Relaxed surfaces of CsZr18Si18Te18 (I4/mmm)

Miller indices refer to the conventional cell with roughly a = 11.1 Å, c = 24.4 Å. A slab's termination, or an adsorbate's site, needn't be the most stable one. Unless it was free, the lattice is the bulk crystal's, which may come from another functional.

A (001) slab (2 Cs, 36 Si, 36 Te and 36 Zr atoms), relaxed in r2SCAN+rVV10:
110
Lattice="11.0211 0 0 0 22.0422 0 0 0 28.8154" pbc="T T F"
Cs 0 22.031 8.059
Te 1.835 1.832 10.891
Te 5.511 1.837 10.891
Te 9.187 1.832 10.891
Te 1.837 5.508 10.893
Te 5.511 5.512 10.895
Te 9.185 5.508 10.893
Te 1.836 9.184 10.895
Te 5.511 9.186 10.895
Te 9.185 9.184 10.895
Te 1.837 12.86 10.896
Te 5.511 12.859 10.896
Te 9.184 12.86 10.896
Te 1.838 16.534 10.894
Te 5.511 16.53 10.894
Te 9.183 16.534 10.894
Te 1.835 20.207 10.893
Te 5.511 20.203 10.892
Te 9.186 20.207 10.893
Zr 0 -0.002 12.318
Zr 3.68 -0.001 12.288
Zr 7.341 -0.001 12.288
Zr 0 3.678 12.286
Zr 3.677 3.677 12.28
Zr 7.344 3.677 12.28
Zr 0 7.348 12.278
Zr 3.672 7.35 12.275
Zr 7.349 7.35 12.275
Zr 0 11.023 12.276
Zr 3.673 11.022 12.277
Zr 7.348 11.022 12.277
Zr 0 14.696 12.279
Zr 3.674 14.694 12.279
Zr 7.347 14.694 12.279
Zr 0 18.362 12.287
Zr 3.679 18.362 12.284
Zr 7.342 18.362 12.284
Si 1.84 -0.002 14.414
Si 5.511 -0.002 14.41
Si 9.181 -0.002 14.414
Si 0 1.837 14.413
Si 3.673 1.837 14.408
Si 7.349 1.837 14.408
Si 1.838 3.673 14.408
Si 5.511 3.673 14.402
Si 9.183 3.673 14.408
Si 0 5.513 14.405
Si 3.671 5.512 14.402
Si 7.35 5.512 14.402
Si 1.837 7.35 14.407
Si 5.511 7.354 14.401
Si 9.185 7.35 14.407
Si 0 9.189 14.406
Si 3.672 9.186 14.407
Si 7.349 9.186 14.407
Si 1.836 11.023 14.406
Si 5.511 11.023 14.406
Si 9.186 11.023 14.406
Si 0 12.86 14.407
Si 3.674 12.859 14.408
Si 7.347 12.859 14.408
Si 1.837 14.694 14.407
Si 5.511 14.693 14.408
Si 9.184 14.694 14.407
Si 0 16.529 14.41
Si 3.675 16.53 14.409
Si 7.346 16.53 14.409
Si 1.838 18.367 14.409
Si 5.511 18.364 14.41
Si 9.183 18.367 14.409
Si 0 20.199 14.415
Si 3.674 20.202 14.409
Si 7.347 20.202 14.409
Zr 1.834 1.833 16.535
Zr 5.511 1.832 16.529
Zr 9.187 1.833 16.535
Zr 1.83 5.512 16.527
Zr 5.511 5.512 16.498
Zr 9.191 5.512 16.527
Zr 1.832 9.19 16.531
Zr 5.511 9.191 16.528
Zr 9.189 9.19 16.531
Zr 1.837 12.858 16.536
Zr 5.511 12.857 16.537
Zr 9.185 12.858 16.536
Zr 1.837 16.53 16.538
Zr 5.511 16.53 16.539
Zr 9.184 16.53 16.538
Zr 1.838 20.203 16.54
Zr 5.511 20.205 16.537
Zr 9.183 20.203 16.54
Te 0 -0.001 17.92
Te 3.674 0.003 17.922
Te 7.347 0.003 17.922
Te 0 3.674 17.924
Te 3.676 3.678 17.924
Te 7.345 3.678 17.924
Te 0 7.35 17.923
Te 3.675 7.346 17.922
Te 7.346 7.346 17.922
Te 0 11.023 17.922
Te 3.673 11.019 17.921
Te 7.348 11.019 17.921
Te 0 14.694 17.92
Te 3.674 14.693 17.92
Te 7.347 14.693 17.92
Te 0 18.367 17.92
Te 3.674 18.368 17.92
Te 7.347 18.368 17.92
Cs 5.511 5.522 20.756

A (110) slab (3 Cs, 54 Si, 54 Te and 54 Zr atoms), relaxed in r2SCAN+rVV10:
165
Lattice="14.6756 0 0 -6.3989 13.2071 0 0 0 39.7593" pbc="T T F"
Si 8.408 2.062 8.497
Si 10.059 4.462 8.463
Si -3.104 6.728 8.467
Te 8.505 7.031 8.928
Te 2.685 10.519 8.94
Te -3.587 11.534 8.932
Te 11.808 1.706 8.998
Te 5.514 2.589 8.984
Te 0.017 6.192 9.013
Zr 7.691 4.362 9.606
Zr 12.453 4.469 9.552
Zr 3.267 13.182 9.642
Zr 0.613 8.823 9.75
Zr -4.154 8.862 9.669
Zr -1.438 13.157 9.734
Si 8.695 2.2 10.922
Si 10.086 4.408 10.915
Si -3.181 6.628 10.917
Si -0.426 10.999 10.939
Si -1.806 8.822 10.951
Si 0.942 13.188 10.979
Cs 8.267 13.205 11.025
Te 3.61 0.811 12.047
Te -0.879 3.612 11.988
Te 6.359 5.23 12.017
Zr 11.19 2.171 12.073
Zr 6.216 2.258 12.102
Zr -0.685 6.562 12.089
Zr 8.981 6.641 12.083
Te 1.945 7.988 12.064
Te 9.13 9.615 12.056
Zr -2.915 11.04 12.145
Zr 2.066 10.957 12.14
Te 4.641 12.393 12.052
Si 10.098 4.406 13.43
Si -3.193 6.604 13.449
Si -1.812 8.808 13.443
Si 8.711 2.199 13.457
Si -0.436 11.005 13.451
Si 0.937 13.202 13.454
Te 12.408 1.422 14.646
Zr 4.837 0.037 14.716
Te 5.031 2.978 14.676
Zr -2.072 4.363 14.671
Zr 7.596 4.439 14.666
Te 0.487 5.825 14.669
Te 7.8 7.375 14.67
Zr 0.682 8.768 14.704
Zr 10.354 8.841 14.698
Te 3.256 10.213 14.697
Te -4.142 11.804 14.68
Zr 3.444 13.166 14.699
Si 8.724 2.204 15.991
Si 10.104 4.397 16.002
Si -3.194 6.597 15.988
Si -1.824 8.808 15.998
Si -0.444 11.005 16.006
Si 0.944 13.203 16.002
Te 3.655 0.784 17.296
Zr 6.233 2.222 17.278
Zr 11.229 2.162 17.273
Te -0.886 3.62 17.273
Te 6.44 5.162 17.271
Zr -0.714 6.568 17.275
Zr 8.992 6.632 17.272
Te 1.838 8.037 17.288
Te 9.167 9.58 17.285
Zr -2.946 11.041 17.288
Zr 2.054 10.982 17.285
Te 4.633 12.426 17.285
Si 7.346 0 18.595
Si 8.733 2.195 18.589
Si 10.113 4.395 18.565
Si -3.196 6.598 18.59
Si -1.832 8.806 18.588
Si -0.448 11.01 18.587
Zr 4.837 0.027 19.88
Te 12.401 1.429 19.88
Te 5.077 2.954 19.88
Zr -2.084 4.36 19.88
Zr 7.647 4.407 19.88
Te 0.445 5.839 19.88
Cs 4.143 6.596 19.88
Te 7.833 7.356 19.88
Zr 0.642 8.794 19.88
Zr 10.36 8.844 19.88
Te 3.22 10.248 19.88
Te -4.125 11.782 19.88
Zr 3.45 13.175 19.88
Si 7.346 0 21.164
Si 8.733 2.195 21.171
Si 10.113 4.395 21.194
Si -3.196 6.598 21.169
Si -1.832 8.806 21.171
Si -0.448 11.01 21.172
Te 3.655 0.784 22.464
Zr 6.233 2.222 22.482
Zr 11.229 2.162 22.486
Te -0.886 3.62 22.486
Te 6.44 5.162 22.488
Zr -0.714 6.568 22.484
Zr 8.992 6.632 22.487
Te 1.838 8.037 22.471
Te 9.167 9.58 22.474
Zr -2.946 11.041 22.472
Zr 2.054 10.982 22.474
Te 4.633 12.426 22.474
Si 8.724 2.204 23.769
Si 10.104 4.397 23.757
Si -3.194 6.597 23.771
Si -1.824 8.808 23.761
Si -0.444 11.005 23.754
Si 0.944 13.203 23.757
Zr 4.837 0.037 25.044
Te 12.408 1.422 25.114
Te 5.031 2.978 25.083
Zr -2.072 4.363 25.088
Zr 7.596 4.439 25.093
Te 0.487 5.825 25.091
Te 7.8 7.375 25.089
Zr 0.682 8.768 25.056
Zr 10.354 8.841 25.061
Te 3.256 10.213 25.062
Te -4.142 11.804 25.079
Zr 3.444 13.166 25.06
Si 8.711 2.199 26.302
Si 10.098 4.406 26.33
Si -3.193 6.604 26.31
Si -1.812 8.808 26.316
Si -0.436 11.005 26.308
Si 0.937 13.202 26.305
Zr -2.915 11.04 27.614
Zr 2.066 10.957 27.619
Te 3.61 0.811 27.712
Zr 11.19 2.171 27.686
Zr 6.216 2.258 27.657
Te 6.359 5.23 27.743
Zr -0.685 6.562 27.67
Zr 8.981 6.641 27.677
Te 1.945 7.988 27.695
Te 9.13 9.615 27.703
Te 4.641 12.393 27.708
Te -0.879 3.612 27.771
Cs 8.267 13.205 28.734
Si 8.695 2.2 28.837
Si 10.086 4.408 28.844
Si -3.181 6.628 28.843
Si -1.806 8.822 28.809
Si -0.426 10.999 28.82
Si 0.942 13.188 28.78
Zr 0.613 8.823 30.009
Zr -1.438 13.157 30.025
Zr -4.154 8.862 30.09
Zr 3.267 13.182 30.118
Zr 7.691 4.362 30.153
Zr 12.453 4.469 30.208
Te 0.017 6.192 30.747
Te 11.808 1.706 30.761
Te 5.514 2.589 30.775
Te 8.505 7.031 30.831
Te 2.685 10.519 30.819
Te -3.587 11.534 30.827
Si 8.408 2.062 31.262
Si 10.059 4.462 31.296
Si -3.104 6.728 31.292

A (001) slab (1 Cs, 18 Si, 18 Te and 18 Zr atoms), relaxed in r2SCAN+rVV10 with the first 36 atoms held:
55
Lattice="11.0211 0 0 0 11.0211 0 0 0 26.1273" pbc="T T F"
Te 1.841 1.841 10.912
Te 5.511 1.838 10.882
Te 9.18 1.841 10.912
Te 1.838 5.511 10.882
Te 5.511 5.511 10.878
Te 9.184 5.511 10.882
Te 1.841 9.18 10.912
Te 5.511 9.184 10.882
Te 9.18 9.18 10.912
Zr 0 0 12.318
Zr 3.682 0 12.283
Zr 7.339 0 12.283
Zr 0 3.682 12.283
Zr 3.679 3.679 12.275
Zr 7.342 3.679 12.275
Zr 0 7.339 12.283
Zr 3.679 7.342 12.275
Zr 7.342 7.342 12.275
Si 1.839 0 14.415
Si 5.511 0 14.408
Si 9.182 0 14.415
Si 0 1.839 14.415
Si 3.674 1.837 14.408
Si 7.348 1.837 14.408
Si 1.837 3.674 14.408
Si 5.511 3.672 14.401
Si 9.184 3.674 14.408
Si 0 5.511 14.408
Si 3.672 5.511 14.401
Si 7.35 5.511 14.401
Si 1.837 7.348 14.408
Si 5.511 7.35 14.401
Si 9.184 7.348 14.408
Si 0 9.182 14.415
Si 3.674 9.184 14.408
Si 7.348 9.184 14.408
Cs 0 0 8.137
Zr 1.839 1.839 16.541
Zr 5.511 1.838 16.536
Zr 9.183 1.839 16.541
Zr 1.838 5.511 16.536
Zr 5.511 5.511 16.532
Zr 9.183 5.511 16.536
Zr 1.839 9.183 16.541
Zr 5.511 9.183 16.536
Zr 9.183 9.183 16.541
Te 0 0 17.914
Te 3.675 0 17.916
Te 7.346 0 17.916
Te 0 3.675 17.916
Te 3.675 3.675 17.914
Te 7.346 3.675 17.914
Te 0 7.346 17.916
Te 3.675 7.346 17.914
Te 7.346 7.346 17.914

A (111) slab (5 Cs, 90 Si, 90 Te and 90 Zr atoms), relaxed in r2SCAN+rVV10:
275
Lattice="15.5862 0 0 -7.7931 26.0632 0 0 0 34.9715" pbc="T T F"
Te 5.125 4.293 8.232
Te 0.072 4.124 8.288
Te 10.335 4.396 8.297
Te 5.217 23.326 8.442
Te -5.216 23.342 8.455
Te 0 23.316 8.469
Si 8.953 7.17 8.746
Si 11.69 7.167 8.744
Si -1.16 7.166 8.76
Zr 7.796 22.327 9.039
Zr 13.03 4.938 9.146
Zr -2.601 22.414 9.07
Zr 2.598 22.408 9.07
Zr 7.702 4.85 9.214
Cs -0.006 0.316 9.276
Zr 2.605 4.826 9.291
Te -0.002 16.616 9.257
Te 5.197 16.61 9.261
Te 10.39 16.611 9.264
Si 6.464 20.047 9.497
Si -3.899 20.075 9.484
Si -1.291 20.076 9.48
Si 1.278 20.073 9.48
Si 3.905 20.072 9.488
Si 9.127 20.05 9.49
Zr -2.597 17.705 9.92
Zr 2.596 17.704 9.915
Zr 7.794 17.699 9.919
Te -2.542 9.613 10.111
Te 2.658 9.757 10.164
Te 7.707 9.779 10.223
Zr 10.35 8.66 10.442
Zr 5.172 8.643 10.608
Zr 0.087 8.693 10.56
Te 7.776 2.582 10.949
Te 12.967 2.629 10.903
Te 2.614 2.574 10.961
Si 3.885 6.347 11.083
Si 6.473 6.327 11.094
Si -1.276 6.364 11.067
Si 1.32 6.36 11.104
Si 9.064 6.351 11.057
Si 11.691 6.356 11.073
Zr -0.001 21.733 11.249
Zr -5.189 21.729 11.268
Zr 5.193 21.73 11.263
Zr 5.19 3.927 11.513
Zr -0.006 3.964 11.48
Zr 10.372 3.958 11.459
Te -2.599 23.22 11.733
Te 2.6 23.224 11.728
Te 7.795 23.208 11.699
Te -2.599 15.529 11.832
Te 2.598 15.53 11.827
Te 7.794 15.552 11.841
Si -3.866 19.297 11.819
Si -1.326 19.295 11.812
Si 1.323 19.297 11.807
Si 3.869 19.297 11.812
Si 6.524 19.297 11.819
Si 9.065 19.299 11.817
Zr -0.001 16.837 12.25
Zr 5.189 16.851 12.253
Zr 10.398 16.851 12.258
Zr 2.593 7.98 12.927
Zr 7.798 7.966 12.873
Zr 13.005 7.99 12.869
Te 0.009 9.379 13.335
Te 5.172 9.357 13.325
Te 10.415 9.363 13.256
Cs 7.794 12.075 13.33
Te -0.003 1.772 13.421
Te 10.389 1.793 13.438
Si 1.305 5.524 13.45
Si 6.48 5.525 13.447
Si 11.687 5.529 13.437
Te 5.189 1.758 13.462
Si -1.299 5.521 13.459
Si 3.893 5.521 13.457
Si 9.091 5.524 13.455
Zr -2.604 20.893 13.726
Zr 2.607 20.895 13.717
Zr 7.795 20.907 13.733
Zr 2.596 3.084 13.944
Zr 7.79 3.102 13.912
Zr 12.984 3.095 13.902
Te 0.001 22.195 14.137
Si -3.902 18.437 14.232
Si -1.297 18.424 14.227
Si 1.293 18.427 14.227
Si 3.904 18.437 14.235
Si 6.49 18.444 14.24
Si 9.102 18.448 14.241
Te -5.196 22.233 14.168
Te 5.201 22.235 14.164
Te -0.004 14.695 14.274
Te 5.195 14.715 14.275
Te 10.392 14.718 14.285
Zr -2.594 15.994 14.743
Zr 2.593 15.995 14.732
Zr 7.794 16.034 14.752
Zr -0.002 7.132 15.335
Zr 10.393 7.14 15.321
Zr 5.192 7.124 15.359
Te 12.987 8.442 15.772
Te 2.6 8.455 15.809
Te 7.792 8.466 15.764
Te 2.592 0.905 15.911
Te 12.986 0.912 15.888
Te 7.793 0.97 15.907
Si -1.304 4.674 15.856
Si 1.297 4.677 15.87
Si 3.893 4.679 15.871
Si 6.494 4.682 15.871
Si 9.093 4.693 15.86
Si 11.688 4.682 15.866
Zr 0.001 19.977 16.13
Zr 5.208 20.031 16.147
Zr -5.205 20.025 16.157
Zr -0.003 2.232 16.356
Zr 5.189 2.251 16.37
Zr 10.397 2.257 16.354
Te -2.609 21.293 16.62
Te 2.61 21.299 16.611
Te 7.799 21.344 16.635
Te -2.599 13.798 16.73
Te 2.596 13.807 16.71
Te 7.797 13.831 16.731
Si -3.896 17.575 16.68
Si -1.3 17.564 16.668
Si 1.298 17.566 16.664
Si 3.899 17.581 16.66
Si 6.496 17.59 16.673
Si 9.095 17.59 16.675
Zr -0.001 15.123 17.189
Zr 5.194 15.142 17.186
Zr 10.399 15.137 17.202
Cs 0 23.733 17.486
Zr 2.599 6.261 17.786
Zr 7.794 6.28 17.782
Zr 12.981 6.265 17.769
Te -0.004 7.572 18.241
Te 10.392 7.605 18.241
Te -0.005 0.058 18.336
Si 1.297 3.813 18.299
Si 3.894 3.822 18.311
Si 6.495 3.837 18.308
Si 9.093 3.839 18.304
Si 11.689 3.827 18.291
Si 14.284 3.813 18.296
Te 5.197 7.596 18.261
Te 5.183 0.103 18.36
Te 10.403 0.11 18.351
Zr -2.604 19.146 18.618
Zr 2.604 19.152 18.601
Zr 7.796 19.17 18.615
Zr 2.585 1.372 18.824
Zr 7.792 1.425 18.841
Zr 12.998 1.377 18.814
Si -3.895 16.721 19.106
Si -1.3 16.71 19.111
Si 1.299 16.72 19.1
Si 3.9 16.724 19.1
Si 6.496 16.726 19.101
Si 9.097 16.729 19.116
Te 0 20.433 19.065
Te -5.193 20.491 19.084
Te 5.201 20.498 19.06
Te 0.001 12.937 19.208
Te 5.193 12.947 19.163
Te 10.392 12.961 19.199
Zr 2.601 14.279 19.612
Zr 7.795 14.271 19.637
Zr -2.6 14.263 19.65
Zr -0.001 5.369 20.219
Zr 5.2 5.408 20.24
Zr 10.387 5.409 20.229
Si 1.303 2.959 20.732
Si 3.889 2.965 20.737
Si 6.501 2.975 20.744
Si 9.091 2.978 20.744
Si 11.695 2.965 20.739
Si 14.277 2.955 20.731
Te 2.598 6.688 20.697
Te 7.797 6.707 20.698
Te 12.987 6.685 20.686
Te -5.201 25.231 20.807
Te 5.196 25.233 20.803
Te -0.001 25.271 20.834
Zr 5.197 18.319 21.028
Zr -5.191 18.308 21.07
Zr 0.003 18.301 21.06
Zr -0.002 0.496 21.239
Zr 10.397 0.51 21.246
Zr 5.186 0.508 21.255
Si -3.894 15.874 21.534
Si -1.298 15.879 21.516
Si 1.313 15.878 21.524
Si 3.9 15.882 21.514
Si 6.488 15.878 21.522
Si 9.092 15.882 21.513
Te -2.595 19.61 21.533
Te 2.604 19.645 21.51
Cs -0.001 9.328 21.641
Te 2.621 12.046 21.646
Te 7.784 12.024 21.637
Te 7.796 19.63 21.551
Te -2.622 12.04 21.716
Zr 5.2 13.423 22.045
Zr -0.005 13.437 22.098
Zr 10.374 13.413 22.102
Zr 2.604 4.551 22.719
Zr 7.794 4.565 22.722
Zr 12.981 4.552 22.714
Te -0.001 5.851 23.131
Te 5.196 5.873 23.144
Te 10.392 5.874 23.139
Si 1.269 2.106 23.153
Si 3.924 2.106 23.159
Si 6.471 2.106 23.164
Si 9.119 2.108 23.159
Si 11.659 2.106 23.153
Si 14.315 2.104 23.154
Te -2.6 24.242 23.244
Te 2.599 24.246 23.239
Te 7.791 24.258 23.272
Zr -2.579 17.444 23.512
Zr 7.799 17.439 23.491
Zr 2.603 17.476 23.458
Zr -5.193 25.736 23.708
Zr 0.001 25.733 23.722
Zr 5.189 25.737 23.704
Si -3.898 15.047 23.899
Si 6.473 15.043 23.867
Si 9.069 15.039 23.904
Si -1.271 15.051 23.914
Si 1.32 15.076 23.877
Si 3.908 15.056 23.889
Te 0.017 18.821 24.022
Te 5.179 18.828 24.01
Te -5.174 18.774 24.069
Zr 7.707 12.71 24.412
Zr 2.621 12.76 24.363
Zr -2.556 12.743 24.53
Te 0.086 11.624 24.749
Te 5.135 11.645 24.808
Te 10.335 11.79 24.86
Zr -0.001 3.704 25.052
Zr 5.197 3.699 25.056
Zr 10.39 3.697 25.052
Si 3.888 1.331 25.483
Si 6.515 1.33 25.491
Si 9.084 1.326 25.492
Si 11.692 1.328 25.488
Si 1.329 1.356 25.474
Si 14.252 1.353 25.482
Te 2.596 4.792 25.71
Te 7.795 4.787 25.714
Te 12.99 4.791 25.708
Zr 5.188 16.577 25.681
Cs 7.799 21.087 25.695
Zr 10.349 16.465 25.825
Zr 0.091 16.553 25.758
Zr -2.598 25.058 25.901
Zr 2.601 25.052 25.901
Zr 7.791 25.139 25.932
Si -3.897 14.236 26.228
Si -1.16 14.233 26.225
Si 8.953 14.237 26.212
Te -5.217 24.14 26.529
Te 0 24.15 26.503
Te 5.216 24.124 26.516
Te -2.542 17.007 26.675
Te 2.668 17.11 26.739
Te 7.721 17.279 26.684

A (114) slab (3 Cs, 54 Si, 54 Te and 54 Zr atoms), relaxed in r2SCAN+rVV10 with the first 86 atoms held:
165
Lattice="15.5862 0 0 7.7931 19.9391 0 0 0 33.2339" pbc="T T F"
Te 2.597 5.74 13.05
Te 12.989 5.74 13.05
Te 7.793 5.754 13.078
Si 6.493 10.99 13.381
Si 9.093 10.99 13.381
Si 11.69 10.985 13.377
Si 14.286 10.982 13.37
Si 16.887 10.982 13.37
Si 19.483 10.985 13.377
Te 7.793 16.206 13.683
Te 12.989 16.23 13.703
Te 18.183 16.23 13.703
Zr 5.19 6.609 14.15
Zr 10.397 6.609 14.15
Zr 15.586 6.615 14.135
Cs 0 0 14.187
Zr 7.793 13.324 14.239
Zr 12.983 13.33 14.224
Zr 18.19 13.33 14.224
Te 5.196 3.709 14.671
Te 10.39 3.709 14.671
Te 15.586 3.733 14.69
Si 14.286 8.949 14.992
Si 16.887 8.949 14.992
Si 3.897 8.954 14.997
Si 6.493 8.957 15.003
Si 9.093 8.957 15.003
Si 11.69 8.954 14.997
Te 10.39 14.199 15.323
Te 15.586 14.185 15.296
Te 20.782 14.199 15.323
Zr 2.604 4.588 15.763
Zr 7.793 4.572 15.765
Zr 12.983 4.588 15.763
Zr 15.586 11.273 15.82
Zr 5.203 11.3 15.854
Zr 10.383 11.3 15.854
Te 2.604 1.697 16.314
Te 7.793 1.676 16.288
Te 12.982 1.697 16.314
Si 3.897 6.924 16.617
Si 6.494 6.924 16.617
Si 9.092 6.924 16.617
Si 11.69 6.924 16.617
Si 14.288 6.924 16.617
Si 16.885 6.924 16.617
Te 12.982 12.15 16.92
Te 18.19 12.15 16.92
Te 7.793 12.171 16.946
Zr 5.203 2.548 17.38
Zr 10.383 2.548 17.38
Zr 15.586 2.575 17.414
Zr 7.793 9.275 17.469
Zr 12.983 9.26 17.471
Zr 18.19 9.26 17.471
Te 7.793 19.601 17.938
Te 12.989 19.588 17.911
Te 18.183 19.588 17.911
Si 3.897 4.893 18.237
Si 6.493 4.89 18.231
Si 9.093 4.89 18.231
Si 11.69 4.893 18.237
Si 14.286 4.899 18.242
Si 16.887 4.899 18.242
Te 15.586 10.115 18.543
Te 5.196 10.138 18.563
Te 10.39 10.138 18.563
Zr 2.604 0.518 19.01
Zr 7.793 0.523 18.995
Zr 12.983 0.518 19.01
Cs 15.586 13.847 19.047
Zr 5.19 7.238 19.084
Zr 10.397 7.238 19.084
Zr 15.586 7.232 19.099
Te 10.39 17.556 19.531
Te 20.782 17.556 19.531
Te 15.586 17.58 19.551
Si 1.3 2.866 19.864
Si 3.897 2.863 19.857
Si 6.493 2.857 19.853
Si 9.093 2.857 19.853
Si 11.69 2.863 19.857
Si 14.286 2.866 19.864
Te 7.793 8.093 20.156
Te 12.989 8.107 20.184
Te 18.183 8.107 20.184
Te 5.198 12.008 8.172
Te 10.389 12.008 8.172
Te 15.586 12.019 8.173
Cs 7.793 5.915 9.239
Zr 7.793 12.6 9.306
Zr 12.989 12.605 9.306
Zr 18.184 12.605 9.306
Te 7.793 9.747 9.807
Te 12.987 9.756 9.802
Te 18.185 9.756 9.802
Si 6.477 14.831 10.172
Si 9.109 14.831 10.172
Si 11.684 14.846 10.174
Si 14.299 14.849 10.174
Si 16.873 14.849 10.174
Si 19.489 14.846 10.174
Zr 15.586 10.651 10.847
Zr 5.191 10.654 10.853
Zr 10.395 10.654 10.853
Zr 7.793 17.017 11.002
Zr 12.983 17.047 11.048
Zr 18.189 17.047 11.048
Te 15.586 18.136 11.043
Te 10.368 18.179 11.135
Te 20.804 18.179 11.135
Te 5.201 7.771 11.441
Te 10.385 7.771 11.441
Te 15.586 7.778 11.44
Si 6.522 12.958 11.757
Si 9.064 12.958 11.757
Si 11.718 12.962 11.753
Si 14.261 12.964 11.753
Si 16.911 12.964 11.753
Si 19.454 12.962 11.753
Zr 12.992 8.638 12.521
Zr 18.181 8.638 12.521
Zr 7.793 8.66 12.551
Zr 10.396 15.302 12.562
Zr 15.586 15.312 12.555
Zr 20.776 15.302 12.562
Zr 2.599 5.212 20.715
Zr 7.793 5.208 20.704
Zr 12.987 5.212 20.715
Zr 7.793 18.474 20.68
Zr 12.984 18.486 20.672
Zr 18.189 18.486 20.672
Si 1.324 0.885 21.479
Si 3.87 0.889 21.479
Si 6.522 0.892 21.475
Si 9.065 0.892 21.475
Si 11.716 0.889 21.479
Si 14.262 0.885 21.479
Te 5.197 6.072 21.782
Te 10.389 6.072 21.782
Te 15.586 6.069 21.793
Te 13.013 15.614 22.085
Te 18.159 15.614 22.085
Te 7.793 15.662 22.177
Zr 10.397 16.738 22.188
Zr 20.775 16.738 22.188
Zr 15.586 16.773 22.236
Zr 5.196 3.202 22.382
Zr 10.39 3.202 22.382
Zr 15.586 3.198 22.39
Si 9.083 18.941 23.059
Si 11.695 18.944 23.058
Si 19.477 18.944 23.058
Si 22.089 18.941 23.059
Si 14.271 18.962 23.061
Si 16.902 18.962 23.061
Te 2.599 4.089 23.43
Te 7.793 4.099 23.424
Te 12.987 4.089 23.43
Zr 2.597 1.245 23.933
Zr 12.989 1.245 23.933
Zr 7.793 1.261 23.929
Te 5.196 1.83 25.053
Te 10.39 1.83 25.053
Te 15.586 1.827 25.058
